Relaxed surfaces of Nd3SbTe3 (P213)

Miller indices refer to the conventional cell with roughly a = 9.4 Å. A slab's termination, or an adsorbate's site, needn't be the most stable one. Unless it was free, the lattice is the bulk crystal's, which may come from another functional.

A (310) slab (48 Nd, 16 Sb and 48 Te atoms), relaxed in PBEsol with the first 46 atoms held:
112
Lattice="9.3771 0 0 0 29.6531 0 0 0 26.6025" pbc="T T F"
Te 3.069 12.319 10.971
Te 0.709 19.723 10.99
Nd 8.163 6.708 11.131
Nd 3.475 21.462 11.161
Te 5.398 8.447 11.302
Te 7.757 15.851 11.321
Sb 0.746 23.251 11.348
Te 3.092 1.009 11.351
Te 8.668 3.551 11.439
Sb 3.943 18.331 11.416
Nd 4.691 27.748 11.493
Nd 2.305 9.277 11.557
Nd 9.374 12.946 11.567
Nd 7.072 24.109 11.555
Te 1.62 27.604 12.346
Te 6.285 12.808 12.361
Nd 5.902 2.262 12.619
Nd 1.214 17.013 12.638
Te 1.596 6.467 12.897
Te 6.308 21.323 12.912
Nd 4.686 6.328 13.691
Nd 6.994 9.997 13.7
Nd 2.383 24.819 13.702
Sb 8.631 0.944 13.842
Te 3.979 15.724 13.819
Nd 0.003 21.18 13.765
Te 3.069 3.424 13.936
Te 7.781 18.265 13.906
Sb 5.435 25.677 13.909
Te 0.709 10.827 13.955
Nd 3.475 12.566 14.126
Nd 8.163 27.465 14.097
Te 7.757 6.955 14.286
Sb 0.746 14.355 14.314
Te 3.092 21.767 14.316
Te 5.398 29.205 14.267
Sb 3.943 9.435 14.381
Te 8.668 24.308 14.404
Nd 2.305 0.381 14.522
Nd 9.374 4.05 14.532
Nd 7.072 15.213 14.521
Nd 4.691 18.852 14.458
Te 6.285 3.912 15.326
Te 1.62 18.708 15.311
Nd 1.214 8.117 15.604
Nd 5.902 23.019 15.584
Te 4.12 3.822 7.777
Te 7.542 6.852 7.864
Sb 5.383 13.84 7.902
Sb 8.772 18.695 7.853
Te 2.859 21.635 7.891
Te 0.627 28.623 7.967
Te 3.324 9.845 8.125
Nd 2.567 12.886 8.089
Nd 4.875 24.077 8.102
Te 7.987 24.711 8.073
Nd 0.202 9.239 8.161
Te 8.759 12.388 8.209
Nd 7.096 27.696 8.18
Nd 3.219 0.789 8.305
Sb 0.7 2.537 8.318
Nd 7.955 15.688 8.261
Te 5.377 17.39 8.289
Sb 4.017 27.161 8.254
Nd 7.177 3.627 8.734
Nd 4.562 6.792 8.718
Nd 2.424 18.435 8.731
Nd 9.233 21.678 8.7
Te 1.54 6.781 9.374
Te 6.221 21.677 9.411
Nd 5.949 11.247 9.648
Te 1.579 15.472 9.623
Te 6.294 0.698 9.65
Nd 1.263 25.991 9.666
Nd 4.628 15.301 10.637
Nd 9.322 0.477 10.72
Nd 2.372 4.045 10.684
Nd 6.993 18.89 10.662
Sb 8.615 9.871 10.909
Te 3.96 24.65 10.905
Sb 5.439 4.901 11.019
Te 7.786 27.145 11.039
Te 6.372 12.4 15.868
Te 1.665 27.188 15.851
Nd 6.892 1.17 16.643
Nd 0.112 12.079 16.728
Nd 2.253 16.008 16.652
Nd 4.797 26.901 16.709
Te 0.615 2.079 16.902
Te 4.082 6.824 16.85
Sb 5.338 16.883 16.863
Sb 8.719 21.697 16.858
Te 7.695 9.313 16.984
Te 3.004 24.129 17.025
Nd 3.494 3.633 17.101
Nd 8.175 18.576 17.062
Nd 4.589 10.036 17.212
Te 5.397 20.318 17.195
Sb 0.781 5.438 17.258
Nd 7.159 6.078 17.311
Nd 2.322 20.944 17.295
Nd 9.284 24.817 17.268
Te 3.113 13.01 17.423
Te 7.799 27.852 17.398
Sb 3.982 0.355 17.504
Te 8.702 15.135 17.597
Nd 5.833 14.343 18.135
Nd 1.206 29.144 18.114
Te 1.711 9.783 18.214
Te 6.39 24.625 18.233
Te 6.168 3.484 18.819
Te 1.423 18.309 18.806

A (110) slab (24 Nd, 8 Sb and 24 Te atoms), relaxed in PBEsol:
56
Lattice="9.3771 0 0 0 13.2613 0 0 0 28.8326" pbc="T T F"
Nd 5.902 1.905 8.268
Te 3.003 3.062 8.278
Te 7.54 9.903 8.255
Nd 0.119 4.035 8.998
Nd 4.643 10.448 8.98
Sb 8.654 1.083 9.232
Te 6.462 4.619 9.28
Te 1.667 11.115 9.296
Te 4.021 7.548 9.386
Nd 7.095 7.63 10.343
Nd 2.226 0.834 10.405
Sb 0.763 6.645 10.427
Te 5.303 13.214 10.46
Nd 8.187 11.626 10.823
Nd 3.501 4.965 10.993
Nd 2.335 9.096 11.79
Sb 5.426 9.949 11.847
Nd 7.003 2.531 11.943
Te 0.746 3.31 11.855
Te 6.314 5.598 12.749
Te 8.673 8.983 12.75
Sb 3.956 2.286 12.759
Te 1.589 12.17 12.79
Nd 0.014 5.872 13.568
Nd 4.679 12.437 13.574
Te 7.745 13.257 13.647
Te 3.097 6.64 13.749
Nd 1.237 1.627 14.434
Nd 5.926 8.319 14.399
Te 7.786 3.306 15.084
Te 3.056 9.95 15.185
Nd 4.703 4.074 15.264
Nd 9.368 10.77 15.258
Te 6.277 11.037 16.043
Te 3.985 0.963 16.083
Te 1.626 4.348 16.084
Sb 8.645 7.66 16.074
Nd 2.314 7.415 16.89
Nd 7.023 0.85 17.042
Te 5.435 6.636 16.978
Sb 0.737 13.258 16.985
Nd 8.19 4.981 17.839
Nd 3.499 11.581 18.01
Sb 5.452 3.301 18.405
Nd 6.915 9.112 18.428
Te 0.615 9.994 18.373
Nd 2.407 2.316 18.489
Te 8.709 2.398 19.446
Te 6.356 12.092 19.537
Te 1.773 5.327 19.553
Sb 3.965 8.863 19.601
Nd 4.808 5.911 19.834
Nd 9.332 12.759 19.853
Te 2.851 0.043 20.578
Te 7.691 6.884 20.555
Nd 1.213 8.041 20.565

A (210) slab (36 Nd, 12 Sb and 36 Te atoms), relaxed in PBEsol:
84
Lattice="9.3771 0 0 0 20.9679 0 0 0 27.9479" pbc="T T F"
Te 2.835 1.455 7.642
Sb 8.742 19.636 7.983
Nd 9.271 1.578 8.387
Te 6.432 10.53 8.41
Te 5.358 18.579 8.582
Sb 5.301 15.039 8.705
Nd 7.899 16.804 8.849
Nd 2.425 19.627 8.927
Te 6.345 2.276 8.983
Nd 1.211 6.085 9.147
Nd 2.509 14.144 9.142
Te 8.767 13.705 9.275
Nd 9.268 10.486 9.567
Te 3.046 11.152 9.603
Te 7.858 7.489 9.66
Te 4.085 5.408 9.811
Nd 4.858 8.504 10.3
Te 1.539 16.882 10.328
Nd 3.533 2.211 10.604
Nd 5.906 12.61 10.632
Nd 6.924 20.479 10.631
Sb 0.637 3.756 10.773
Te 0.674 0.243 11.043
Nd 6.997 4.709 10.987
Te 1.718 8.304 11.138
Nd 4.632 16.886 11.198
Sb 3.933 20.083 11.591
Te 7.716 17.553 11.83
Te 3.099 13.964 12.099
Sb 8.619 11.465 12.296
Nd 9.349 14.648 12.357
Te 6.313 2.153 12.617
Te 5.436 10.188 12.822
Nd 2.427 5.761 12.921
Nd 8.203 8.33 12.858
Nd 2.352 11.02 12.904
Sb 5.433 6.68 13.002
Nd 1.234 18.823 12.96
Te 6.322 14.595 13.263
Nd 0.003 2.102 13.497
Te 8.709 5.315 13.708
Te 3.08 2.825 13.773
Te 4.021 17.75 14.24
Te 7.769 20.24 14.175
Nd 4.691 20.963 14.451
Te 1.633 8.469 14.684
Sb 0.744 16.385 14.946
Nd 5.923 4.242 14.988
Nd 7.04 12.045 15.044
Nd 7.116 17.303 15.027
Te 0.748 12.877 15.126
Nd 3.515 14.734 15.09
Te 1.624 20.911 15.331
Nd 4.66 8.416 15.591
Sb 3.931 11.6 15.651
Te 7.787 9.1 15.849
Te 3.027 5.511 16.118
Sb 8.621 2.982 16.357
Nd 9.321 6.179 16.75
Te 6.407 14.761 16.81
Te 5.362 1.854 16.905
Nd 2.309 18.356 16.961
Sb 5.325 19.309 17.175
Nd 2.236 2.585 17.317
Nd 1.218 10.455 17.316
Nd 8.221 20.854 17.344
Te 6.228 6.183 17.62
Nd 0.17 14.561 17.648
Te 8.774 17.657 18.137
Te 7.735 11.913 18.345
Te 3.17 15.576 18.288
Nd 4.58 12.579 18.381
Te 4.079 9.359 18.673
Nd 7.197 8.92 18.806
Nd 5.9 16.979 18.801
Nd 7.113 3.438 19.021
Te 1.656 20.789 18.965
Nd 3.211 6.261 19.099
Sb 0.612 8.026 19.243
Te 0.67 4.485 19.366
Te 1.743 12.534 19.538
Nd 4.583 0.519 19.561
Sb 4.054 3.429 19.965
Te 7.523 0.642 20.306

A (201) slab (36 Nd, 12 Sb and 36 Te atoms), relaxed in PBEsol:
84
Lattice="9.3771 0 0 0 20.9679 0 0 0 27.9073" pbc="T T F"
Te 0.529 5.951 7.681
Te 6.5 8.726 7.85
Nd 6.92 5.758 8.37
Te 4.102 17.78 8.399
Te 3.057 9.706 8.663
Te 2.941 13.31 8.716
Nd 5.605 11.491 8.921
Sb 4.033 5.143 9.023
Nd 0.102 8.754 8.951
Nd 8.153 1.03 9.123
Nd 0.064 14.199 9.18
Te 6.374 14.611 9.231
Nd 7 17.877 9.473
Sb 0.732 17.149 9.604
Sb 5.477 20.744 9.655
Te 1.655 1.919 9.806
Nd 2.507 19.767 10.255
Sb 8.56 11.427 10.368
Te 7.654 3.544 10.619
Nd 1.253 5.072 10.607
Nd 3.519 15.71 10.64
Nd 4.623 7.792 10.748
Nd 4.627 2.593 10.843
Te 7.721 7.095 11.002
Te 8.787 19.943 11.192
Nd 2.259 11.502 11.262
Te 1.606 8.201 11.604
Te 5.342 10.764 11.861
Te 0.762 14.352 12.116
Te 6.319 16.846 12.216
Nd 6.971 13.623 12.302
Te 3.991 5.166 12.589
Te 3.107 18.132 12.824
Nd 5.963 20.012 12.797
Nd 0.033 1.595 12.924
Nd 0.034 17.318 12.884
Te 3.059 0.669 12.987
Nd 8.157 9.476 12.953
Sb 3.954 13.685 13.23
Nd 7.075 5.304 13.461
Te 6.316 2.07 13.632
Sb 0.742 4.523 13.79
Sb 5.431 8.057 14.117
Te 1.628 10.511 14.275
Nd 2.386 7.276 14.447
Sb 8.642 19.864 14.677
Te 7.748 11.912 14.92
Nd 3.468 3.105 14.954
Nd 4.722 10.985 14.983
Nd 4.723 16.23 15.023
Nd 1.274 13.537 15.11
Te 7.796 15.417 15.084
Te 8.68 7.415 15.318
Nd 2.282 19.925 15.605
Te 1.631 16.702 15.691
Te 5.45 19.197 15.791
Te 0.653 1.817 16.047
Te 6.294 4.38 16.303
Nd 6.947 1.079 16.645
Te 4.099 13.606 16.715
Te 3.032 5.486 16.906
Nd 9.316 9.988 17.065
Nd 9.312 4.788 17.159
Nd 5.942 7.508 17.3
Te 2.965 9.037 17.288
Nd 8.208 17.838 17.267
Sb 3.871 1.153 17.54
Nd 7.196 13.781 17.652
Te 6.343 10.662 18.101
Sb 0.789 12.804 18.252
Sb 5.421 16.4 18.303
Nd 2.312 15.671 18.434
Te 1.685 18.938 18.676
Nd 4.753 19.349 18.727
Nd 3.465 11.551 18.785
Sb 8.721 7.438 18.885
Nd 0.917 1.09 18.986
Nd 4.791 3.827 18.956
Te 7.746 2.875 19.245
Te 7.63 20.239 19.191
Nd 2.231 6.823 19.537
Te 8.79 15.769 19.508
Te 1.812 3.855 20.057
Te 5.217 6.63 20.226
